Relaxed point defects in LiBi3S5 (C2/m)

Each is one defect in a periodic cell, named by the atoms that it adds and removes. Nearby atoms may have rearranged, and its site needn't be the most stable one. Unless it was free, the lattice is the bulk crystal's, which may come from another functional.

One interstitial Bi atom (Bi31Li10S50, charge +3), loosely relaxed in r2SCAN:
91
Lattice="6.5693 -10.016 -0.0205 6.5693 10.016 -0.0205 -1.2685 0 16.7005" pbc="T T T"
S 8.877 -4.006 0.35
S 1.817 -1.999 0.49
S 8.47 -0.093 0.474
S 1.899 2.093 0.492
S 8.389 4 0.468
Bi 3.124 -4.011 1.712
Bi 6.632 -4.004 1.744
Bi 10.38 -2.005 1.691
Bi 3.394 0.154 1.723
Bi 9.97 1.844 1.699
Bi 3.805 4.004 1.712
S 12.058 0.087 2.207
S 5.483 1.915 2.229
S 5.622 6.007 2.196
S 5.239 -6.12 2.495
S 5.239 -1.887 2.492
S 8.273 -4.013 4.055
S 1.739 -2.011 4.117
S 8.335 0.024 4.117
S 1.763 1.971 4.139
S 8.307 4.009 4.097
Bi 6.538 2 4.728
Bi 6.537 6.01 4.747
Bi -0.028 0.001 4.75
Bi 6.522 -6.078 4.931
Bi 6.522 -1.935 4.929
S 11.366 -2.007 5.929
S 4.842 -8.022 6.015
S 4.857 -4.007 6.012
S 4.843 0.005 6.016
S 4.799 4.006 5.952
Bi 9.564 -4.007 6.643
Bi 2.924 -2.007 6.611
Bi 9.51 0.002 6.585
Bi 2.941 1.995 6.608
Bi 9.494 4.007 6.59
S 7.746 -6.03 7.494
S 7.746 -1.983 7.492
S 1.162 -0.018 7.479
S 7.733 2.024 7.458
S 7.734 6.012 7.454
Li 5.959 3.977 8.337
Li 5.959 8.044 8.337
Li 5.949 -8.03 8.393
Li 5.909 -4.008 8.407
Li 5.946 0.019 8.395
S 4.129 -5.998 9.245
S 4.128 -2.021 9.247
S 10.707 0.001 9.248
S 4.113 6.003 9.189
S 4.138 1.996 9.269
Bi 2.385 -4.006 10.147
Bi 8.938 -1.996 10.138
Bi 2.38 0 10.142
Bi 8.95 2.01 10.119
Bi 2.369 4.002 10.161
S 7.075 -4.008 10.808
S 7.061 0.006 10.789
S 0.49 1.995 10.81
S 7.047 3.998 10.773
S 7.047 8.019 10.773
Bi 11.928 0.007 11.913
Bi 5.361 1.998 11.935
Bi 5.393 6.007 11.947
Bi 5.333 -5.998 11.962
Bi 5.336 -2.016 11.965
S 3.544 -4.005 12.629
S 10.121 -2.01 12.578
S 3.555 -0.004 12.623
S 10.123 2.011 12.601
S 3.551 4.014 12.6
S 6.494 -5.932 14.378
S 6.493 -2.082 14.381
S -0.097 0.018 14.417
S 6.473 1.984 14.398
S 6.465 6.008 14.353
Bi 8.484 -4.008 14.6
Bi 1.688 -1.912 14.848
Bi 8.343 -0.078 14.814
Bi 1.774 2.079 14.836
Bi 8.256 3.915 14.823
S 10.107 -1.976 16
S 3.536 3.976 16.023
S 3.331 0.058 16.123
S 9.903 1.943 16.099
S 3.528 -4.006 16.349
Li 5.154 -6.534 16.385
Li 5.152 -1.482 16.395
Li 5.242 6.009 16.512
Li 11.791 0.038 16.574
Li 5.221 1.969 16.598

S in place of one Li atom (Bi30Li9S51, charge +1), relaxed in r2SCAN:
90
Lattice="6.5693 -10.016 -0.0205 6.5693 10.016 -0.0205 -1.2685 0 16.7005" pbc="T T T"
Li 6.538 -5.991 0.051
S 8.347 -4.144 0.476
S 8.341 0.009 0.521
S 2.079 2.122 0.507
S 8.467 3.966 0.465
S 1.92 -2.012 0.555
S 12.628 0.469 0.71
Bi 3.563 -3.916 1.726
Bi 9.849 -2.158 1.696
Bi 3.567 0.063 1.708
Bi 3.658 3.993 1.684
Bi 9.781 2.163 1.92
S 5.448 -2.004 2.237
S 5.51 1.993 2.204
S 5.431 6.144 2.234
S 5.333 -6.097 2.303
S 11.632 -0.071 2.409
S 8.317 3.961 4.038
S 8.318 -4.021 4.057
S 1.782 -2.01 4.089
S 8.329 0.002 4.062
S 1.773 1.988 4.068
Bi 6.509 6.059 4.635
Bi 6.511 -6.049 4.67
Bi 6.52 -2.026 4.687
Bi 6.521 1.995 4.679
Bi 0.079 0.019 4.88
S 4.853 -8.031 5.936
S 4.845 -4.015 5.928
S 4.823 -0.019 5.927
S 4.827 4 5.916
S 4.85 7.999 5.901
Bi 9.498 -4.022 6.528
Bi 2.979 -2.042 6.57
Bi 9.515 -0.008 6.552
Bi 2.988 2.026 6.568
Bi 9.508 3.987 6.559
S 7.76 -6.004 7.433
S 7.757 -2.006 7.437
S 1.154 -0.015 7.421
S 7.76 1.988 7.428
S 7.759 5.974 7.428
Li 5.964 -4.017 8.339
Li 5.942 -0.027 8.33
Li 5.958 4.021 8.321
Li 5.943 7.996 8.328
Li 5.926 -8.009 8.355
S 4.145 -6.045 9.182
S 4.156 -2.029 9.204
S 10.723 -0.009 9.18
S 4.149 1.98 9.186
S 4.169 5.998 9.211
Bi 2.385 -4.024 10.096
Bi 8.957 -2.008 10.099
Bi 2.402 -0.01 10.123
Bi 8.979 1.976 10.095
Bi 2.373 3.993 10.091
S 7.085 -4.016 10.746
S 0.515 -2.023 10.74
S 7.071 -0.027 10.739
S 7.074 3.988 10.742
S 0.52 1.985 10.758
Bi 5.335 5.994 11.885
Bi 5.353 -6.046 11.984
Bi 5.366 -2.027 11.951
Bi 11.974 -0.015 11.985
Bi 5.38 1.998 11.957
S 3.555 -4.038 12.581
S 10.151 -2.021 12.575
S 3.552 -0.018 12.561
S 10.145 1.976 12.58
S 3.568 4 12.555
S 6.358 -6.104 14.415
S 6.388 -2.012 14.399
S 6.45 2.045 14.359
S 6.434 6.033 14.393
S -0.116 0.053 14.456
Bi 1.78 2.054 14.833
Bi 8.223 4.196 14.779
Bi 8.276 -4.047 14.867
Bi 1.76 -1.889 14.923
Bi 8.25 -0.064 14.924
S 3.428 -4.034 16.106
S 9.787 -2.114 16.095
S 3.44 0.001 16.085
S 3.513 4.097 16.061
S 10.068 1.792 16.422
Li 5.212 -1.982 16.631
Li 5.282 2.013 16.586
Li 5.178 6.229 16.64

S in place of one Li atom (Bi30Li9S51, charge +3), loosely relaxed in r2SCAN:
90
Lattice="6.5693 -10.016 -0.0205 6.5693 10.016 -0.0205 -1.2685 0 16.7005" pbc="T T T"
Li 6.608 -6.041 0.082
Li 6.611 6.044 0.085
S 12.394 -0.003 0.3
S 8.519 -3.925 0.47
S 8.378 -0.001 0.532
S 8.515 3.929 0.469
S 1.905 -2.059 0.597
S 1.908 2.06 0.595
Bi 3.606 3.962 1.749
Bi 3.608 -3.963 1.75
Bi 3.532 0.001 1.783
Bi 9.858 -2.125 1.903
Bi 9.859 2.123 1.893
S 5.446 -1.999 2.229
S 5.447 2 2.227
S 5.376 -6.098 2.263
S 11.886 0.002 2.301
S 5.376 6.099 2.265
S 8.361 -3.964 4.022
S 8.367 -0.004 4.029
S 8.359 3.96 4.024
S 1.82 -2.011 4.108
S 1.82 2.001 4.108
Bi 6.534 -6.055 4.667
Bi 6.529 -2.009 4.684
Bi 6.53 2.007 4.683
Bi 6.535 6.054 4.668
Bi 0.165 0 4.941
S 4.883 -8 5.874
S 4.869 -4.004 5.91
S 4.846 -0.001 5.926
S 4.867 4 5.912
S 4.879 8.001 5.875
Bi 9.517 -3.994 6.52
Bi 9.532 -0.003 6.527
Bi 9.516 3.99 6.521
Bi 3.022 -2.057 6.578
Bi 3.023 2.053 6.577
S 7.772 -5.976 7.4
S 7.785 -1.985 7.405
S 1.153 -0.001 7.397
S 7.784 1.991 7.404
S 7.771 5.98 7.399
Li 5.936 -7.996 8.328
Li 5.963 -4.007 8.326
Li 5.94 -0.001 8.332
Li 5.963 4.007 8.327
Li 5.935 7.997 8.329
S 4.151 -6.036 9.223
S 4.138 -2.014 9.222
S 10.702 -0.002 9.182
S 4.138 2.008 9.222
S 4.151 6.031 9.221
Bi 2.345 -4.005 10.096
Bi 8.958 -1.99 10.094
Bi 8.957 1.995 10.094
Bi 2.344 4.01 10.094
Bi 2.372 0.002 10.153
S 7.065 -8.009 10.718
S 7.048 -3.996 10.745
S 7.048 3.996 10.748
S 7.066 8.01 10.723
S 7.034 0 10.769
Bi 5.305 -6.005 11.887
Bi 5.321 -2.007 11.903
Bi 5.321 2.008 11.903
Bi 5.305 6.004 11.889
Bi 11.925 0.001 11.957
S 3.517 -4.03 12.568
S 10.128 -1.998 12.575
S 3.505 0.002 12.568
S 10.127 2.003 12.574
S 3.516 4.035 12.569
S 6.413 -5.992 14.428
S 6.373 -2.042 14.374
S 6.374 2.041 14.373
S 6.41 5.995 14.428
S -0.186 0.005 14.453
Bi 8.245 -4.197 14.758
Bi 8.014 0 14.796
Bi 8.245 4.201 14.76
Bi 1.712 -1.935 14.954
Bi 1.717 1.942 14.953
S 3.427 -4.049 16.096
S 3.376 0 16.131
S 3.426 4.052 16.095
S 10.103 -1.718 16.313
S 10.098 1.723 16.308
Li 5.263 -1.982 16.654
Li 5.263 1.986 16.653

S in place of one Li atom (Bi30Li9S51, charge -1), loosely relaxed in r2SCAN:
90
Lattice="6.5693 -10.016 -0.0205 6.5693 10.016 -0.0205 -1.2685 0 16.7005" pbc="T T T"
Li 6.512 -5.982 -0.005
Li 13.081 -0.053 -0.022
S 8.432 -3.995 0.528
S 8.423 -0.006 0.538
S 8.423 3.999 0.541
S 1.863 -2.029 0.554
S 1.834 1.994 0.59
Bi 3.519 -3.996 1.739
Bi 10.087 -2.031 1.716
Bi 3.549 -0.006 1.753
Bi 10.131 1.992 1.763
Bi 3.55 3.99 1.752
S 5.427 -6.005 2.212
S 5.43 -2.006 2.217
S 11.996 -0.021 2.194
S 5.425 1.997 2.226
S 5.429 5.999 2.213
S 8.342 -3.973 3.997
S 1.769 -2.044 4.012
S 8.324 -0.025 4.036
S 1.823 2.006 4.03
S 8.334 4.029 4.043
Bi 6.517 -6.034 4.625
Bi 6.547 -2.012 4.641
Bi -0.052 0.021 4.648
Bi 6.55 6.019 4.637
Bi 6.544 2.006 4.665
S 11.285 2.002 5.499
S 4.877 -4.084 5.847
S 4.838 0.024 5.87
S 4.833 3.986 5.867
S 4.884 8.097 5.857
Bi 9.523 -3.974 6.468
Bi 2.964 -2.046 6.486
Bi 9.54 0.011 6.514
Bi 2.969 2.01 6.488
Bi 9.545 3.993 6.522
S 7.83 -5.866 7.328
S 1.268 -0.127 7.34
S 7.777 -1.982 7.369
S 7.747 2.01 7.391
S 7.78 5.997 7.367
Li 5.894 -4.198 8.339
Li 5.933 0.046 8.294
Li 5.923 3.951 8.3
Li 5.919 8.246 8.321
S 4.173 -2.041 9.128
S 4.216 2.013 9.147
S 4.076 -5.931 9.229
S 10.62 -0.099 9.197
S 4.133 6.001 9.16
S 7.037 -8.073 9.74
Bi 2.386 -0.038 9.93
Bi 2.371 4.04 9.959
Bi 2.346 -3.988 10.07
Bi 8.906 -2.004 10.059
Bi 8.942 2.008 10.066
S 7.014 -4.106 10.74
S 0.465 -1.898 10.722
S 7.057 0.005 10.689
S 7.064 4.015 10.692
Bi 5.327 2.013 11.927
S 0.56 2.081 11.852
Bi 5.335 6.011 11.941
Bi 5.315 -1.986 11.951
Bi 11.858 -0.013 12.047
Bi 5.264 -5.952 12.076
S 3.569 0.015 12.519
S 3.597 4.04 12.528
S 3.438 -3.864 12.595
S 10.052 -2.068 12.564
S 10.002 1.997 12.58
S 6.393 -1.996 14.393
S 6.389 1.997 14.407
S 6.392 5.99 14.396
S 6.333 -5.963 14.493
S -0.24 -0.07 14.513
Bi 8.275 -3.988 14.889
Bi 1.707 -2.047 14.91
Bi 8.27 0.016 14.907
Bi 8.268 3.974 14.911
Bi 1.671 1.984 14.974
S 3.381 -4 16.11
S 9.951 -2.023 16.087
S 3.375 0.006 16.106
S 9.953 1.997 16.11
S 3.369 3.983 16.101
Li 5.283 -2.017 16.663
Li 5.268 1.992 16.664
Li 5.283 6.011 16.664

S in place of one Li atom (Bi30Li9S51, charge -3), loosely relaxed in r2SCAN:
90
Lattice="6.5693 -10.016 -0.0205 6.5693 10.016 -0.0205 -1.2685 0 16.7005" pbc="T T T"
Li 6.61 -1.926 0.021
Li 6.622 2.022 0.037
Li 6.611 5.963 0.01
S 8.485 0.016 0.526
S 8.467 4.042 0.512
S 8.48 -3.973 0.555
S 1.892 -2.007 0.575
S 1.878 2.023 0.554
Bi 10.323 2.01 1.691
Bi 3.555 -4.003 1.763
Bi 10.191 -1.928 1.752
Bi 3.564 0.03 1.776
Bi 3.58 4.037 1.765
S 5.549 -5.919 2.164
S 12.107 -0.018 2.18
S 5.424 -1.981 2.269
S 5.435 2.013 2.275
S 5.452 6.03 2.265
S 8.246 -4.077 4.123
S 8.217 -0.153 4.112
S 1.766 1.996 4.141
S 8.238 4.117 4.096
S 1.663 -1.949 4.167
S 10.644 1.986 4.495
Bi 6.451 -6.063 4.7
Bi 6.499 -2 4.731
Bi 6.571 2.017 4.726
Bi 6.57 6.045 4.726
Bi 6.273 -9.751 4.922
S 11.381 -1.891 5.935
S 4.803 0.025 5.946
S 4.839 -4.171 5.984
S 4.797 3.931 5.963
Bi 9.463 -3.996 6.589
Bi 2.868 -2.067 6.573
Bi 9.712 0.13 6.631
Bi 2.946 1.996 6.579
Bi 9.868 3.703 6.574
S 5.286 -8.124 7.256
S 7.813 -5.888 7.459
S 7.741 -2.022 7.482
S 1.248 -0.172 7.508
S 7.697 1.98 7.477
S 7.737 6.005 7.494
Li 6.019 -4.091 8.321
Li 6.028 0.044 8.284
Li 6.075 3.949 8.263
Li 6.039 8.045 8.311
S 4.104 -2.029 9.295
S 10.584 -0.209 9.324
S 4.125 1.966 9.28
S 4.084 5.965 9.276
S 4.04 -5.906 9.35
Bi 2.344 -4.008 10.096
Bi 8.901 -2.053 10.12
Bi 8.916 1.979 10.111
Bi 2.345 -0.023 10.156
Bi 2.336 3.974 10.158
S 6.98 -4.136 10.814
S 7.025 0.001 10.772
S 7.026 3.946 10.759
S 7 8.06 10.83
S 0.657 1.971 11.275
Bi 5.337 -6.041 11.995
Bi 5.319 -2.053 12.009
Bi 11.916 -0.002 11.991
Bi 5.349 1.985 11.98
Bi 5.335 6.018 12.004
S 3.53 -4.004 12.64
S 10.099 -2.058 12.621
S 3.565 -0.062 12.634
S 10.03 1.966 12.573
S 3.564 4.018 12.625
S 6.439 -5.963 14.437
S 6.432 -1.993 14.438
S 6.439 2.017 14.429
S 6.421 6.035 14.422
S -0.15 -0.011 14.473
Bi 8.33 -3.954 14.93
Bi 1.76 -2.004 14.949
Bi 8.339 0.051 14.897
Bi 1.694 2.03 14.896
Bi 8.338 4.012 14.9
S 10.094 2.032 15.914
S 3.417 -3.979 16.13
S 10.007 -1.986 16.105
S 3.413 0.015 16.143
S 3.424 4.014 16.133
Li 5.378 -5.983 16.658
Li -1.237 0.021 16.696

S in place of one Li atom (Bi30Li9S51, charge +2, atomic moments summing to 0.7 μB), loosely relaxed in r2SCAN:
90
Lattice="6.5693 -10.016 -0.0205 6.5693 10.016 -0.0205 -1.2685 0 16.7005" pbc="T T T"
Li 6.586 5.999 0.089
S 12.578 -0.358 0.441
S 8.496 -3.939 0.469
S 8.398 -0.018 0.512
S 8.385 4.063 0.504
S 1.966 -2.111 0.587
S 1.89 2.028 0.575
Bi 9.897 2.15 1.659
Bi 3.561 3.931 1.73
Bi 3.656 -3.981 1.756
Bi 3.554 -0.018 1.762
Bi 9.823 -2.177 1.942
S 5.428 -6.093 2.24
S 5.48 -1.984 2.215
S 5.437 1.999 2.235
S 11.834 0.009 2.284
S 5.353 6.076 2.295
S 8.351 -3.952 4.025
S 8.352 -0.01 4.044
S 1.804 -2.002 4.097
S 1.809 2.003 4.106
S 8.336 4.003 4.053
Bi 6.521 -6.05 4.659
Bi 6.542 -1.992 4.686
Bi 6.539 2.016 4.685
Bi 6.535 6.038 4.684
Bi 0.14 -0.01 4.922
S 4.881 -7.988 5.895
S 4.85 -4.009 5.91
S 4.839 0.014 5.928
S 4.863 4.008 5.927
S 4.866 8.028 5.912
Bi 9.527 -3.985 6.549
Bi 9.531 0.002 6.541
Bi 9.512 4.007 6.529
Bi 3.015 -2.041 6.581
Bi 3.011 2.049 6.576
S 7.771 -5.968 7.413
S 7.774 -1.977 7.413
S 1.156 0.007 7.399
S 7.765 2.005 7.418
S 7.767 6.001 7.422
Li 5.935 -7.979 8.337
Li 5.96 -4.028 8.325
Li 5.946 0.017 8.334
Li 5.974 4.023 8.335
Li 5.923 8.004 8.354
S 4.165 -6.008 9.22
S 4.144 -1.997 9.208
S 10.716 0 9.18
S 4.154 2.017 9.223
S 4.145 6.042 9.197
Bi 2.361 -3.993 10.102
Bi 8.975 -1.981 10.095
Bi 2.39 0.009 10.149
Bi 8.95 2.008 10.092
Bi 2.366 4.026 10.099
S 7.074 -7.995 10.725
S 7.062 -3.992 10.75
S 7.067 4.007 10.748
S 0.511 -1.988 10.764
S 7.059 0.024 10.754
Bi 5.316 -5.992 11.887
Bi 5.353 -2.005 11.949
Bi 5.345 2.015 11.912
Bi 11.94 0.012 11.974
Bi 5.335 6.03 11.975
S 3.543 -3.999 12.572
S 10.13 -1.983 12.577
S 3.525 0.014 12.568
S 10.127 2.023 12.566
S 3.539 4.037 12.58
S 6.419 -6.003 14.412
S 6.424 -2.026 14.367
S 6.385 2.007 14.39
S 6.343 6.056 14.444
S -0.177 -0.024 14.457
Bi 8.223 -4.182 14.756
Bi 8.162 0.087 14.839
Bi 1.69 -2.016 14.897
Bi 1.727 1.909 14.943
Bi 8.281 4.085 14.866
S 3.44 -4.048 16.093
S 3.39 -0.007 16.115
S 9.841 2.102 16.064
S 3.404 4.023 16.096
S 10.109 -1.839 16.369
Li 5.262 -1.969 16.602
Li 5.206 1.927 16.638
Li 5.191 -6.218 16.663

S in place of one Li atom (Bi30Li9S51, charge -2, atomic moments summing to 0.7 μB), relaxed in r2SCAN:
90
Lattice="6.5693 -10.016 -0.0205 6.5693 10.016 -0.0205 -1.2685 0 16.7005" pbc="T T T"
Li 6.606 -1.921 0.017
Li 6.626 2.024 0.036
Li 6.613 5.952 0.015
S 8.473 -3.973 0.545
S 1.885 2.016 0.542
S 1.902 -2.016 0.565
S 8.498 0.018 0.553
S 8.497 4.01 0.55
Bi 10.152 -1.981 1.741
Bi 10.332 2.017 1.746
Bi 3.579 -3.993 1.765
Bi 3.562 0.023 1.763
Bi 3.565 4.015 1.762
S 12.131 -0.067 2.145
S 5.561 -5.923 2.171
S 5.438 -1.977 2.27
S 5.432 2.013 2.268
S 5.444 6.003 2.268
S 8.254 -4.073 4.119
S 1.676 -1.97 4.138
S 8.231 -0.116 4.104
S 1.765 1.985 4.125
S 8.235 4.087 4.107
S 10.806 1.993 4.605
Bi 6.426 -6.086 4.712
Bi 6.515 -2.016 4.725
Bi -0.149 0.059 4.734
Bi 6.532 1.992 4.726
Bi 6.517 6.011 4.721
S 11.385 -1.92 5.933
S 4.818 -4.128 5.968
S 4.795 0.012 5.958
S 4.791 3.95 5.957
Bi 9.464 -4.004 6.587
Bi 2.897 -2.032 6.613
Bi 9.659 0.101 6.61
Bi 2.914 1.988 6.599
Bi 9.655 3.879 6.603
S 5.119 -8.036 7.12
S 7.804 -5.904 7.477
S 7.757 -1.991 7.478
S 1.224 -0.142 7.5
S 7.685 1.985 7.481
S 7.762 5.96 7.481
Li 5.993 -4.097 8.332
Li 6.011 0.052 8.309
Li 6.035 3.946 8.293
Li 6.013 8.055 8.32
S 4.036 -5.895 9.347
S 4.104 -2.025 9.274
S 10.601 -0.159 9.321
S 4.124 1.976 9.272
S 4.104 5.988 9.274
Bi 8.917 -2.038 10.127
Bi 8.928 1.988 10.127
Bi 2.35 -4.003 10.155
Bi 2.344 -0.006 10.158
Bi 2.344 3.984 10.163
S 6.995 -4.106 10.806
S 7.03 0.007 10.775
S 7.026 3.963 10.77
S 6.993 8.068 10.807
S 0.639 1.988 11.212
Bi 5.348 -6.033 12
Bi 5.339 -2.027 12.014
Bi 11.914 0.002 11.985
Bi 5.35 1.995 11.991
Bi 5.338 6.013 12.004
S 10.105 -2.04 12.627
S 3.563 -0.048 12.633
S 10.05 1.985 12.594
S 3.565 4.023 12.636
S 3.538 -3.993 12.651
S 6.444 -5.973 14.434
S 6.442 -1.985 14.439
S 6.444 2.015 14.44
S 6.443 6.011 14.435
S -0.13 -0.015 14.456
Bi 8.339 -3.965 14.917
Bi 1.768 -2.007 14.938
Bi 8.343 0.045 14.921
Bi 1.714 2.024 14.887
Bi 8.34 4.003 14.92
S 10.092 2.012 16.007
S 3.431 -3.985 16.135
S 10.003 -2.003 16.112
S 3.422 0.014 16.138
S 3.423 4.013 16.136
Li 5.372 -5.975 16.653
Li -1.217 0 16.663

S in place of one Bi atom (Bi29Li10S51, charge +1), loosely relaxed in r2SCAN:
90
Lattice="6.5693 -10.016 -0.0205 6.5693 10.016 -0.0205 -1.2685 0 16.7005" pbc="T T T"
Li 6.626 -6.107 0.01
Li 6.626 6.128 0.01
Li 0.17 0.01 0.145
S 8.477 -4.053 0.535
S 1.821 -2.039 0.51
S 1.821 2.042 0.505
S 8.478 4.053 0.536
S 8.497 -0.001 0.569
S 4.354 0.001 1.456
Bi 3.4 -3.904 1.641
Bi 3.401 3.902 1.642
Bi 10.184 -2.04 1.761
Bi 10.183 2.038 1.763
S 5.408 -1.678 2.12
S 5.405 1.681 2.125
S 5.444 -5.942 2.241
S 12.013 -0.001 2.24
S 5.448 5.943 2.238
S 8.289 -4.003 4.073
S 1.74 -2.031 4.098
S 8.329 -0.009 4.142
S 1.74 2.017 4.097
S 8.288 3.986 4.073
Bi 6.513 -6.008 4.637
Bi 6.512 6.003 4.635
Bi -0.014 -0.001 4.689
Bi 6.568 -1.961 4.886
Bi 6.569 1.957 4.889
S 11.36 -2 5.909
S 11.362 1.988 5.909
S 4.785 -3.994 5.955
S 4.845 -0.003 6.01
S 4.785 3.977 5.953
Bi 9.505 -4.042 6.544
Bi 9.506 4.029 6.544
Bi 2.894 -2.026 6.589
Bi 9.583 -0.002 6.574
Bi 2.893 2.013 6.586
S 7.659 -2.028 7.368
S 7.659 2.02 7.371
S 7.727 -6.025 7.464
S 1.129 -0.005 7.519
S 7.728 6.021 7.463
Li 5.957 -8.032 8.327
Li 5.92 -3.996 8.337
Li 5.914 3.987 8.341
Li 5.96 8.028 8.325
Li 5.891 0 8.394
S 4.106 -6.016 9.208
S 10.687 -0.009 9.229
S 4.107 5.999 9.21
S 4.124 -2.004 9.251
S 4.125 1.992 9.25
Bi 2.357 -4.003 10.114
Bi 8.941 -2.002 10.146
Bi 2.364 -0.001 10.131
Bi 8.94 2 10.144
Bi 2.357 4.002 10.114
S 7.04 -4.01 10.738
S 7.042 4.002 10.74
S 7.037 -8.025 10.77
S 7.054 -0.005 10.759
S 7.038 8.016 10.77
Bi 5.346 -5.983 11.925
Bi 5.345 5.98 11.926
Bi 5.332 -2 12.002
Bi 11.926 -0.001 11.964
Bi 5.333 1.995 12.003
S 3.547 -4.013 12.598
S 10.083 -2.02 12.554
S 10.083 2.016 12.554
S 3.548 4.01 12.599
S 3.562 -0.001 12.66
S 6.405 -5.956 14.365
S 6.479 -2.004 14.418
S -0.224 -0.002 14.449
S 6.478 2.007 14.42
S 6.404 5.958 14.368
Bi 8.374 -3.973 14.898
Bi 1.595 -2.085 14.883
Bi 8.344 0.004 14.949
Bi 1.597 2.088 14.88
Bi 8.375 3.982 14.9
S 3.4 -3.961 16.1
S 10.006 -2.031 16.117
S 3.538 0.003 16.141
S 10.005 2.032 16.118
S 3.398 3.957 16.099
Li 5.342 -2.065 16.593
Li 5.334 2.086 16.594

Li in place of one S atom (Bi30Li11S49, charge +1), loosely relaxed in r2SCAN:
90
Lattice="6.5693 -10.016 -0.0205 6.5693 10.016 -0.0205 -1.2685 0 16.7005" pbc="T T T"
Li 6.55 -6.046 0
Li 6.554 -2.528 -0.015
Li 0.008 -0.004 0.024
Li 6.551 2.529 -0.006
Li 6.553 6.045 -0.004
S 8.478 -0.006 0.449
S 8.443 -4.022 0.507
S 1.824 -2.022 0.546
S 1.821 2.008 0.549
S 8.445 4.01 0.511
Bi 10.108 -2.016 1.719
Bi 3.569 -0.007 1.723
Bi 10.11 2.003 1.723
Bi 3.537 -4.002 1.767
Bi 3.537 3.989 1.767
S 5.405 -6.005 2.237
S 5.428 -2.008 2.176
S 11.979 -0.006 2.236
S 5.426 1.995 2.177
S 5.404 5.992 2.236
S 8.303 -4.013 4.038
S 8.304 -0.005 4.029
S 8.301 4.003 4.038
S 1.738 -2.008 4.075
S 1.741 1.991 4.077
Bi 6.506 -6.015 4.681
Bi 6.513 -2.004 4.655
Bi -0.077 -0.007 4.707
Bi 6.513 1.994 4.656
Bi 6.503 6.004 4.682
S 4.784 -0.002 5.836
S 4.797 -4.007 5.887
S 11.374 -1.999 5.884
S 11.372 1.994 5.876
S 4.796 3.999 5.891
Bi 9.474 -4.014 6.521
Bi 2.923 -2.026 6.535
Bi 9.478 -0.006 6.526
Bi 2.923 2.013 6.533
Bi 9.473 4.001 6.522
S 7.718 -6.01 7.397
S 7.71 -2.01 7.391
S 7.71 2.009 7.39
S 7.719 6.01 7.396
S 1.172 -0.003 7.533
Li 5.913 -8.011 8.328
Li 5.939 -3.972 8.296
Li 5.85 -0.003 8.285
Li 5.94 3.969 8.299
Li 5.914 8.01 8.339
S 4.107 -6.04 9.195
S 4.172 -1.951 9.165
S 10.679 -0.006 9.162
S 4.172 1.95 9.169
S 4.107 6.034 9.196
Bi 2.301 -4.022 10.129
Bi 8.945 -2.032 10.064
Bi 2.432 0.001 10.055
Bi 8.944 2.026 10.065
Bi 2.302 4.016 10.126
S 7.048 -4.024 10.713
S 7.03 0.001 10.718
S 0.498 1.998 10.741
S 7.055 4.028 10.71
S 0.506 -2.003 10.764
Bi 5.314 -5.949 11.936
Bi 5.244 -1.789 11.865
Bi 11.903 -0.01 11.904
Bi 5.226 1.756 11.874
Bi 5.313 5.934 11.937
S 3.53 -3.966 12.547
S 10.108 -2.011 12.529
S 10.109 2.009 12.529
S 3.525 3.961 12.545
S 6.414 -1.94 14.334
S 6.411 1.927 14.334
S 6.347 -5.94 14.407
S -0.222 -0.006 14.4
S 6.347 5.924 14.408
Bi 8.286 -3.986 14.87
Bi 1.594 -2.07 14.894
Bi 8.482 -0.002 14.869
Bi 1.596 2.061 14.901
Bi 8.288 3.979 14.876
Li 5.486 -0.003 15.357
S 3.252 -0.009 16.012
S 3.333 -4.039 16.096
S 9.999 -2.024 16.098
S 10.001 2.012 16.1
S 3.333 4.028 16.097

Li in place of one S atom (Bi30Li11S49, charge +3), relaxed in r2SCAN:
90
Lattice="6.5693 -10.016 -0.0205 6.5693 10.016 -0.0205 -1.2685 0 16.7005" pbc="T T T"
Li 0.109 -0.001 0.011
S 8.485 -4.052 0.5
S 2.04 -1.832 0.537
S 8.595 0.005 0.494
S 2.033 1.84 0.537
S 8.484 4.049 0.498
Bi 3.49 -3.983 1.666
Bi 10.209 -2.022 1.719
Bi 10.212 2.023 1.719
Bi 3.493 3.983 1.665
Li 6.808 0.002 1.959
S 5.453 -5.938 2.204
S 5.374 -1.877 2.177
S 12.042 -0.001 2.19
S 5.371 1.873 2.176
S 5.451 5.944 2.208
Bi 3.354 -0.006 2.483
S 8.296 -4.019 4.039
S 8.244 -0.004 3.998
S 8.296 4.008 4.04
S 1.713 -1.99 4.054
S 1.713 1.989 4.054
Bi 6.452 -5.974 4.653
Bi 6.508 -2.027 4.696
Bi -0.13 0.001 4.719
Bi 6.51 2.029 4.697
Bi 6.45 5.972 4.659
S 4.574 -0.004 5.397
S 4.782 -4.044 5.875
S 11.341 -2.005 5.85
S 11.335 2.003 5.851
S 4.787 4.047 5.878
Bi 9.451 -4.008 6.507
Bi 2.874 -2.01 6.535
Bi 2.871 2.004 6.537
Bi 9.452 4.008 6.508
Bi 9.476 -0.005 6.57
S 7.721 -6.028 7.403
S 7.646 -1.97 7.382
S 1.166 0.007 7.438
S 7.645 1.972 7.38
S 7.72 6.031 7.405
Li 5.882 -8.007 8.308
Li 5.89 -4.035 8.31
Li 5.898 4.042 8.308
Li 5.876 7.998 8.31
Li 5.948 0.003 8.497
S 10.651 -0.002 9.109
S 4.123 -6.011 9.209
S 4.14 -1.963 9.183
S 4.139 1.957 9.18
S 4.124 6.007 9.21
Bi 2.341 -3.996 10.086
Bi 8.891 -2.01 10.071
Bi 2.385 0.002 10.105
Bi 8.893 2.013 10.075
Bi 2.343 4.001 10.088
S 7.027 -8.01 10.727
S 7.038 -4.029 10.702
S 7.039 4.028 10.705
S 7.024 8.012 10.726
S 7.082 0.002 10.808
Bi 5.305 -6.031 11.864
Bi 11.884 0.002 11.905
Bi 5.305 6.028 11.866
Bi 5.32 -2.008 11.963
Bi 5.319 2.009 11.963
S 10.07 -2.003 12.517
S 10.068 2.008 12.518
S 3.528 -4 12.563
S 3.553 0.002 12.614
S 3.526 4.007 12.564
S 6.435 -6.051 14.394
S 6.413 -1.99 14.424
S -0.2 0 14.363
S 6.41 1.987 14.424
S 6.436 6.055 14.395
Bi 1.615 -2.091 14.796
Bi 8.307 -0.002 14.808
Bi 1.611 2.089 14.796
Bi 8.355 -3.935 14.864
Bi 8.35 3.935 14.859
S 3.379 -4.005 16.056
S 10.014 -2.022 16.058
S 10.013 2.025 16.056
S 3.388 4.005 16.058
Li 5.249 -6.099 16.643
Li 5.329 -2.566 16.624
Li 5.332 2.546 16.629
Li 5.227 6.069 16.636
